Relaxed surfaces of ZnRb2Se2 (Ibam)

Miller indices refer to the conventional cell with roughly a = 7.2 Å, b = 13.7 Å, c = 6.5 Å. A slab's termination, or an adsorbate's site, needn't be the most stable one. Unless it was free, the lattice is the bulk crystal's, which may come from another functional.

A (010) slab (8 Rb, 8 Se and 4 Zn atoms), relaxed in r2SCAN+rVV10:
20
Lattice="6.5141 0 0 0 7.0986 0 0 0 26.6675" pbc="T T F"
Rb 3.257 1.313 7.946
Rb 0 5.786 7.946
Se 0 2.225 8.556
Se 3.257 4.874 8.556
Zn 1.629 3.549 9.925
Zn 4.886 3.549 9.925
Se 3.257 2.242 11.292
Se 0 4.857 11.292
Rb 0 1.218 11.905
Rb 3.257 5.881 11.905
Rb 3.257 2.332 14.762
Rb 0 4.767 14.762
Se 0 1.308 15.375
Se 3.257 5.791 15.375
Zn 1.629 0 16.742
Zn 4.886 0 16.742
Se 3.257 1.324 18.111
Se 0 5.774 18.111
Rb 0 2.236 18.721
Rb 3.257 4.862 18.721

A (110) slab (8 Rb, 8 Se and 4 Zn atoms), relaxed in r2SCAN+rVV10:
20
Lattice="6.5141 0 0 3.257 7.6805 0 0 0 28.162" pbc="T T F"
Rb 6.514 0.65 8.109
Se 3.257 0.57 9.133
Rb 6.514 4.86 9.841
Se 3.257 5.883 10.412
Zn 4.908 7.675 10.952
Zn 8.121 7.675 10.952
Se 6.514 1.824 11.434
Rb 3.257 2.849 11.996
Se 6.514 7.076 12.76
Rb 3.257 7.018 13.919
Rb 6.514 3.943 14.243
Se 3.257 3.885 15.402
Rb 3.257 0.431 16.166
Se 6.514 1.457 16.728
Zn 1.65 3.286 17.21
Zn 4.864 3.286 17.21
Se 6.514 5.078 17.75
Rb 3.257 6.101 18.321
Se 3.257 2.71 19.029
Rb 6.514 2.63 20.053

A (101) slab (12 Rb, 12 Se and 6 Zn atoms), relaxed in r2SCAN+rVV10:
30
Lattice="8.3426 0 0 -2.7794 7.866 0 0 0 28.6543" pbc="T T F"
Rb 2.365 6.635 7.925
Se 2.452 0.795 8.089
Rb -0.628 2.125 8.57
Se 4.92 4.271 8.644
Zn 2.955 2.957 8.651
Se 1.502 4.21 10.281
Rb -1.311 6.314 10.295
Zn 3.824 5.116 10.69
Se 3.86 7.605 10.965
Rb 3.81 1.579 11.394
Rb -0.555 2.532 12.681
Se 4.9 4.473 12.849
Zn 4.983 6.953 13.097
Rb 1.73 5.746 13.391
Se -1.062 7.804 13.548
Se 6.625 0.062 15.106
Rb 3.833 2.12 15.263
Zn 0.58 0.913 15.557
Se 0.664 3.393 15.805
Rb 6.118 5.334 15.973
Rb 1.753 6.287 17.261
Se 1.703 0.261 17.689
Zn 1.739 2.75 17.964
Rb 6.875 1.552 18.36
Se 4.061 3.656 18.373
Se 0.643 3.595 20.01
Zn 2.608 4.909 20.003
Rb 6.191 5.741 20.085
Se 3.111 7.071 20.565
Rb 3.198 1.231 20.729

A (011) slab (12 Rb, 12 Se and 6 Zn atoms), relaxed in r2SCAN+rVV10:
30
Lattice="7.0986 0 0 -3.5493 7.5499 0 0 0 32.3457" pbc="T T F"
Se 1.295 2.672 8.006
Rb 4.827 3.155 7.966
Zn 0.416 0.871 9.115
Rb 1.171 5.795 9.286
Se -2.337 6.224 9.677
Se 5.749 1.191 10.822
Rb 2.458 1.874 11.306
Zn 3.503 6.806 11.743
Rb -1.229 4.34 12.338
Se 2.169 4.931 12.683
Se -2.277 7.384 13.797
Rb 4.763 0.371 14.099
Zn 3.533 5.445 14.701
Rb 1.202 2.957 15.356
Se 4.834 3.497 15.554
Se 2.265 5.983 16.792
Rb -1.202 6.523 16.99
Zn 3.566 4.034 17.645
Rb 5.884 1.559 18.246
Se 2.277 2.096 18.549
Se 4.929 4.548 19.662
Rb 1.229 5.139 20.008
Zn 3.596 2.674 20.603
Rb 1.091 0.055 21.04
Se 4.898 0.738 21.524
Se 2.337 3.256 22.668
Rb -1.171 3.685 23.06
Zn 3.133 1.059 23.231
Se -1.295 6.808 24.34
Rb 2.271 6.325 24.38
